Relaxed crystal structures

Zn2BeO3 (Imm2), relaxed in r2SCAN:
{"group": "Imm2", "cell": {"a": 2.985, "b": 9.104, "c": 4.371}, "sites": [["Zn", "4d", 0, 0.3382, 0], ["Be", "2a", 0, 0, 0.0028], ["O", "2b", 0, 0.5, 0.298], ["O", "4d", 0, 0.1483, 0.2114]]}

HgZnO2 (R-3m), relaxed in r2SCAN:
{"group": "R-3m", "cell": {"a": 3.207, "c": 18.123}, "sites": [["Hg", "3a", 0, 0, 0], ["Zn", "3b", 0, 0, 0.5], ["O", "6c", 0, 0, 0.1095]]}

Zn2BeO3 (Cmc21), relaxed in r2SCAN:
{"group": "Cmc2_1", "cell": {"a": 9.183, "b": 5.293, "c": 4.856}, "sites": [["Zn", "8b", 0.1598, 0.3241, 0], ["Be", "4a", 0, 0.1559, 0.5026], ["O", "8b", 0.1469, 0.3137, 0.4081], ["O", "4a", 0, 0.1215, 0.8448]]}

Zn2BeO3 (Cc), relaxed in r2SCAN:
{"group": "Cc", "cell": {"a": 5.216, "b": 9.226, "c": 5.148, "beta": 107.62}, "sites": [["Be", "4a", 0, 0.0777, 0], ["Zn", "4a", -0.006, 0.2404, 0.4961], ["Zn", "4a", 0.0011, 0.4152, -0.0039], ["O", "4a", 0.3952, 0.4386, 0.1536], ["O", "4a", 0.383, 0.2733, 0.5971], ["O", "4a", 0.3306, 0.0855, 0.0987]]}

ZnS (P63mc), relaxed in r2SCAN:
{"group": "P6_3mc", "cell": {"a": 3.806, "c": 6.245}, "sites": [["Zn", "2b", "1/3", "2/3", 0], ["S", "2b", "1/3", "2/3", 0.3742]]}
